Relaxed surfaces of Ba4Ge3O10 (C2)

Miller indices refer to the conventional cell with roughly a = 10.6 Å, b = 5.9 Å, c = 27.9 Å, beta = 96.7°. A slab's termination, or an adsorbate's site, needn't be the most stable one. Unless it was free, the lattice is the bulk crystal's, which may come from another functional.

A (001) slab (12 Ba, 9 Ge and 30 O atoms), relaxed in r2SCAN:
51
Lattice="5.8748 0 0 -2.9374 5.278 0 0 0 41.8334" pbc="T T F"
Ba -0.055 5.254 8.115
O 1.599 2.171 8.338
O -1.183 2.922 8.336
O 5.35 0.167 8.818
Ge 0.012 1.816 8.922
Ba 3.069 3.389 10.23
O 2.049 0.035 10.681
O 0.103 2.229 10.737
Ge 1.129 1.108 11.695
O 0.03 0.081 12.663
O 2.139 2.13 12.663
Ba 0.217 4.098 13.039
Ge 0.059 0.432 14.498
O -0.285 2.124 14.702
O 1.702 4.679 15.04
O -1.31 5.13 14.973
Ba 2.939 2.248 15.428
Ba 0.018 4.111 17.155
O 1.249 1.685 17.54
O 4.26 1.216 17.611
O 3.256 4.24 17.893
Ge -0.041 0.652 18.092
Ba 2.73 2.262 19.548
O -0.015 1.026 19.919
O 0.871 4.209 19.953
Ge 4.777 0 20.917
O 3.808 1.069 21.881
O 2.922 4.252 21.914
Ba -0.207 3.016 22.285
Ge 2.896 4.626 23.742
O 0.319 1.038 23.94
O 1.322 4.062 24.223
O -1.688 3.593 24.293
Ba 2.955 1.167 24.679
Ba 0.001 3.03 26.405
O 4.64 0.599 26.793
O 1.628 0.148 26.861
O 2.652 3.154 27.131
Ge 2.996 4.846 27.335
Ba 3.155 1.18 28.795
O -0.798 3.148 29.171
O 2.968 5.197 29.171
Ge -1.808 4.17 30.139
O 3.04 3.049 31.096
O -0.888 5.243 31.152
Ba 0.131 1.889 31.603
Ge 2.95 3.462 32.911
O 2.413 5.111 33.015
O 1.755 2.356 33.497
O -1.338 3.107 33.495
Ba 2.883 0.024 33.718

A (113) slab (36 Ba, 27 Ge and 90 O atoms), relaxed in r2SCAN with the first 66 atoms held:
153
Lattice="6.0403 0 0 -0.2985 32.535 0 0 0 29.5589" pbc="T T F"
O 0.077 0.395 12.279
O 1.553 30.146 12.341
O 0.781 5.422 12.38
O 1.172 8.675 12.541
Ba 1.259 13.827 12.501
Ba 3.17 24.68 12.514
O 3.612 4.849 12.632
O 3.032 19.473 12.579
Ba 3.211 32.233 12.646
O -0.157 19.01 12.724
O 4 8.101 12.794
O 2.862 15.961 12.752
O 4.823 26.766 12.826
O 4.675 13.128 12.9
O 0.567 23.984 12.89
Ba 5.225 10.342 12.968
Ba 1.103 21.203 12.969
O 4.684 30.081 13
Ge 0.296 29.983 13.532
Ge 2.469 8.243 13.615
Ge 4.384 19.101 13.604
Ge 0.539 0.505 13.948
O 1.943 1.499 14.172
Ba 5.518 6.595 14.514
Ba 1.386 17.441 14.506
Ba 3.288 28.281 14.525
O 0.573 28.662 14.635
O 2.807 9.709 14.72
O 4.707 20.582 14.694
O 0.613 31.436 14.66
O 5.155 1.124 14.848
O 5.769 3.871 14.784
O 2.195 6.966 14.765
O 4.206 17.816 14.764
O 1.018 11.936 14.881
O 1.129 14.716 14.876
O 2.893 22.787 14.892
O 2.947 25.564 14.906
Ba 2.445 4.246 15.037
Ba 4.368 15.106 15.023
Ba 0.233 25.948 15.02
O -0.024 9.339 15.369
O 1.886 20.176 15.391
Ge 1.376 10.335 15.605
Ge 3.283 21.185 15.603
Ge 5.496 2.598 15.939
Ge 1.321 13.399 16
Ge 3.222 24.244 16.011
O 4.876 24.147 16.538
Ba 2.742 0.501 16.577
O 2.942 13.279 16.613
O 4.737 27.468 16.72
O 2.962 30.251 16.659
O 3.965 2.744 16.759
O 4.356 5.996 16.92
Ba 4.443 11.148 16.88
Ba 0.313 22.001 16.893
O 0.755 2.17 17.011
O 0.175 16.795 16.958
Ba 0.354 29.554 17.026
O 0.005 13.283 17.132
O 3.027 16.332 17.103
O 1.143 5.422 17.174
O 1.966 24.088 17.205
O 1.819 10.45 17.28
O 3.75 21.306 17.269
O 2.866 2.878 7.966
Ba 0.394 2.228 8.069
O 4.065 11.245 8.235
O 4.96 0.135 8.301
O -0.115 22.028 8.262
Ba 2.215 12.7 8.543
O 0.917 10.667 8.554
O 2.823 21.54 8.559
Ba 4.136 23.594 8.577
O 1.837 0.146 8.675
Ge 3.486 0.134 9.194
Ge 5.381 10.812 9.251
Ge 1.245 21.681 9.252
Ge 3.372 3.153 9.57
O 4.867 4.023 9.795
Ba 0.064 31.183 10.11
Ba 4.285 20.092 10.222
O 3.328 31.218 10.248
Ba 2.367 9.207 10.257
O 5.074 9.449 10.304
O 0.968 20.307 10.313
O 3.683 1.53 10.396
O 2.593 6.587 10.439
O 5.649 12.297 10.393
O 3.854 17.392 10.391
O 1.503 23.164 10.37
O 5.677 28.231 10.418
O 1.991 3.762 10.55
O 3.701 14.518 10.503
O 5.544 25.348 10.519
Ba 5.224 6.705 10.744
Ba 1.276 17.757 10.943
Ba 3.148 28.733 10.896
O 2.825 11.933 11.007
O 4.755 22.734 11.033
Ge 4.212 12.957 11.242
Ge 0.07 23.817 11.247
Ge 2.306 5.261 11.54
Ge 4.103 16.04 11.478
Ge -0.047 26.905 11.491
O 1.637 26.74 11.936
O 5.769 15.92 11.99
Ba 5.613 3.141 12.172
Ba 2.346 7.732 17.43
Ba 4.252 18.541 17.481
O 1.875 27.439 17.526
Ge 5.661 5.602 18.02
Ge 1.526 16.405 18.018
Ge 3.547 27.317 18.038
Ge 3.447 30.407 18.314
O 4.842 31.429 18.517
Ba 0.376 25.521 18.664
Ba 2.746 4.193 18.846
Ba 4.648 14.839 18.784
O -0.062 7.108 18.982
O 1.832 17.926 18.983
O 3.951 28.843 19.028
O 5.38 4.264 19.113
O 1.31 15.071 19.109
O 0.207 20.192 19.141
O 3.861 25.971 19.093
O 2.882 1.396 19.214
O 4.257 9.335 19.159
O 2.015 31.078 19.158
Ba 5.591 1.651 19.312
O 4.327 12.21 19.255
O 0.218 23.026 19.277
Ba 1.556 12.315 19.396
Ba 3.477 23.08 19.457
O 3.136 6.816 19.75
O 5.007 17.746 19.814
Ge 4.609 7.728 19.988
Ge 0.491 18.569 19.992
Ge 2.588 0.042 20.282
Ge 4.474 10.784 20.324
Ge 0.373 21.586 20.346
O 0.09 10.739 20.821
O 2.012 21.596 20.894
O 1.017 0.181 20.99
Ba 5.46 30.68 21.001
O 4.933 21.584 21.229
O 3.023 10.783 21.25
O 3.629 32.169 21.277
Ba 1.538 8.746 21.527
O 5.132 7.982 21.585
O 1.021 18.863 21.583
Ba 3.472 19.508 21.564

A (100) slab (24 Ba, 18 Ge and 60 O atoms), relaxed in r2SCAN with the first 42 atoms held:
102
Lattice="5.8748 0 0 0 27.9441 0 0 0 25.2402" pbc="T T F"
O 4.25 3.426 10.822
O 1.625 22.063 10.833
O 5.848 1.11 10.905
O 0.018 10.412 10.893
O 1.575 12.754 10.915
O 0.043 19.741 10.923
O 2.073 8.47 11.169
O 4.568 12.836 11.225
O 2.094 17.788 11.161
O 3.798 27.109 11.171
O 1.238 3.549 11.283
O 4.636 22.178 11.294
O 5.56 6.437 11.365
O 5.636 15.734 11.387
O 0.311 25.066 11.379
Ba 2.928 5.713 11.585
Ba 2.925 15.025 11.593
Ba 2.946 24.346 11.594
Ba 2.72 1.621 12.086
Ba 3.139 10.926 12.098
Ba 3.147 20.255 12.096
Ba 0.21 8.301 13.144
Ba 0.202 17.629 13.142
Ba 5.657 26.935 13.154
Ba 0.009 4.21 13.646
Ba 5.862 13.53 13.647
Ba 5.865 22.842 13.655
O 3.249 3.49 13.861
O 1.698 6.378 13.946
O 2.699 12.821 13.853
O 2.623 22.119 13.875
O 1.631 15.72 14.015
O 4.176 25.006 13.957
O 0.861 1.446 14.069
O 5.032 10.767 14.08
O 5.01 20.085 14.071
O 2.98 8.815 14.317
O 4.512 15.801 14.325
O 2.955 18.143 14.347
O 2.911 27.446 14.336
O 4.562 6.492 14.407
O 1.312 25.13 14.418
Ba 3.309 7.89 8.314
Ba 3.29 17.212 8.295
Ba 2.571 26.517 8.317
O 0.376 2.892 8.63
Ba 2.955 3.533 8.577
O 5.594 12.193 8.619
O 5.498 21.518 8.644
Ba 2.923 22.165 8.588
Ba 3.024 12.852 8.653
O 4.591 5.819 8.763
O 1.291 24.444 8.778
O 4.53 15.157 8.86
O 3.649 0.866 8.957
O 2.264 10.191 8.993
O 2.224 19.502 8.956
O 0.084 8.193 9.071
O 1.684 15.268 9.131
O 0.051 17.519 9.1
O 5.814 26.821 9.092
O 1.712 5.945 9.187
O 4.169 24.579 9.195
Ge 0.093 6.402 9.657
Ge 0.088 15.728 9.67
Ge 5.789 25.029 9.67
Ge 4.778 0.034 9.986
Ge 1.106 9.349 9.982
Ge 1.103 18.667 9.99
Ge 5.837 2.881 10.291
Ge 0.035 12.184 10.301
Ge 0.04 21.511 10.304
Ge 2.977 7.044 14.936
Ge 2.972 16.371 14.939
Ge 2.899 25.675 14.949
Ge 1.841 0.577 15.254
Ge 4.04 9.889 15.25
Ge 4.044 19.206 15.258
Ge 2.851 3.526 15.57
Ge 3.026 12.828 15.571
Ge 3.031 22.154 15.583
O 1.232 3.976 16.045
O 2.876 1.735 16.148
O 2.988 11.036 16.14
O 4.621 13.287 16.109
O 4.649 22.61 16.053
O 5.201 18.365 16.247
O 3.021 20.363 16.169
O 5.161 9.054 16.284
O 0.712 27.69 16.283
O 1.593 13.398 16.38
O 4.229 4.112 16.462
O 1.653 22.736 16.477
O 2.56 7.038 16.596
Ba 0.086 15.704 16.588
O 2.656 16.362 16.621
O 3.314 25.664 16.61
Ba 5.86 6.391 16.652
Ba 0.017 25.022 16.663
Ba 5.508 2.039 16.923
Ba 0.353 11.343 16.945
Ba 0.371 20.666 16.926

A (110) slab (36 Ba, 27 Ge and 90 O atoms), relaxed in r2SCAN with the first 54 atoms held:
153
Lattice="6.0403 0 0 -2.8289 27.8006 0 0 0 30.8301" pbc="T T F"
O 5.002 10.103 12.68
O -1.964 19.375 12.665
O 0.431 26.679 13.025
O 2.912 3.125 13.59
Ba 5.628 3.575 13.635
Ba 4.694 12.849 13.616
Ba 3.742 22.112 13.615
O 1.455 12.436 13.671
O 0.416 21.72 13.696
Ba -2.176 26.238 13.678
Ba -1.428 16.96 14.05
Ba -0.489 7.68 14.056
O 5.127 0.746 14.171
O 2.206 24.255 14.395
Ge 0.893 27.565 14.444
O 1.499 6.008 14.468
O 0.502 15.252 14.524
O 2.298 0.734 14.944
O 3.353 14.913 14.87
O 4.327 5.622 14.962
O 1.344 9.988 14.988
O 0.362 19.265 14.996
O -0.703 24.509 15.007
Ge 2.639 2.55 15.209
Ge 1.647 11.806 15.283
Ge 0.691 21.078 15.293
Ge 0.949 24.674 15.522
Ge 2.796 6.136 15.618
Ge 1.854 15.409 15.603
O 2.345 21.242 15.803
O 1.266 26.487 15.829
O 1.108 3.066 15.863
O 3.134 7.95 15.899
O 3.268 11.991 15.881
O 2.176 17.229 15.863
O 0.331 12.239 16.336
O 3.939 2.679 16.356
Ge 1.703 8.919 16.383
Ge 0.752 18.19 16.379
O -0.564 21.505 16.42
O 0.302 7.93 16.646
O -0.644 17.2 16.669
Ba 5.925 1.003 16.763
Ba 4.769 10.239 17.123
Ba 3.822 19.519 17.13
O 1.226 24.031 17.118
Ba -0.195 5.108 17.189
O 2.522 5.553 17.235
Ba -1.144 14.372 17.182
O 1.675 14.824 17.232
Ba -2.099 23.643 17.2
O 2.145 9.812 17.805
O 1.22 19.084 17.791
O -2.426 26.388 18.15
O 3.079 27.032 7.964
O 4.034 12.45 8.329
O 3.033 21.698 8.341
O -0.314 3.314 8.497
Ba 0.678 26.647 8.622
Ba 2.191 3.665 8.722
Ba 1.664 13.263 8.811
Ba 0.69 22.605 8.796
O 1.936 1.001 9.123
Ba 2.445 7.958 9.088
Ba 1.414 17.305 9.169
Ge 0.444 0.107 9.308
O 4.238 6.359 9.406
O -0.817 24.561 9.379
O 3.165 15.508 9.522
O 0.129 15.238 9.686
O 1.148 5.96 9.76
O 3.938 10.131 9.928
Ge 4.408 11.923 9.923
O 2.936 19.384 9.943
Ge 3.446 21.194 9.925
O 2.151 24.757 9.884
O 5.113 0.986 10.074
Ge 5.394 2.817 10.104
Ge -2.213 24.968 10.346
Ge -0.406 6.409 10.429
O 0.039 12.019 10.446
Ge -1.394 15.653 10.434
O -0.898 21.205 10.369
O -0.067 8.256 10.723
O -1.079 17.492 10.665
O -1.934 26.764 10.667
O 3.866 3.344 10.777
O 3.174 12.542 11.047
O 2.277 21.783 11.122
O 0.724 3.045 11.192
Ge 4.538 9.162 11.304
Ge 3.571 18.441 11.31
O 3.147 8.162 11.63
Ba 2.654 1.279 11.709
O 2.206 17.408 11.682
Ba 1.586 10.511 12.024
Ba 0.638 19.861 12.017
O -1.96 24.305 11.966
Ba 2.657 5.392 12.11
O 5.426 5.849 12.062
O -1.463 15.09 12.078
Ba 0.789 24.073 12.137
Ba 1.762 14.7 12.219
O -0.018 2.814 18.73
Ba 0.872 21.716 18.725
Ba 2.784 3.322 18.772
O 4.612 12.107 18.793
Ba 1.812 12.48 18.83
O 3.641 21.442 18.814
Ba 1.016 25.93 18.847
Ba 1.92 16.686 19.138
O 2.29 0.515 19.168
Ba 2.693 7.444 19.175
Ge -1.926 27.317 19.522
O 4.611 5.592 19.597
O 3.894 15.023 19.606
O -0.626 23.961 19.654
O 1.462 5.34 20.014
O 0.721 14.646 20.043
O 5.52 0.428 20.126
O 3.651 18.994 20.115
O 4.331 9.689 20.212
Ge -0.197 2.28 20.381
Ge 4.743 11.481 20.441
Ge 3.891 20.792 20.446
O 2.55 24.477 20.404
Ge -0.07 5.858 20.696
O 0.177 7.685 20.71
Ge -0.795 15.191 20.722
O -0.512 17.03 20.787
O 0.376 11.559 20.893
O -0.48 21.019 20.92
Ge -1.796 24.535 20.862
O -1.31 26.338 20.878
O 4.291 2.713 21.061
O 3.331 12.023 21.325
O 1.231 2.37 21.36
O 2.468 21.189 21.376
Ge 4.878 8.559 21.547
Ge 4.112 17.884 21.504
Ba 2.992 0.722 21.728
O 3.397 7.639 21.741
O 2.631 16.981 21.7
Ba 0.979 23.153 22.047
Ba 3.137 5.024 22.122
Ba 1.834 9.952 22.232
Ba 2.421 14.305 22.158
Ba 1.028 19.108 22.22
O -0.39 5.345 22.301
O -1.121 14.694 22.328
O -1.386 23.995 22.436
O -1.395 18.8 22.839
O -0.558 9.411 22.889
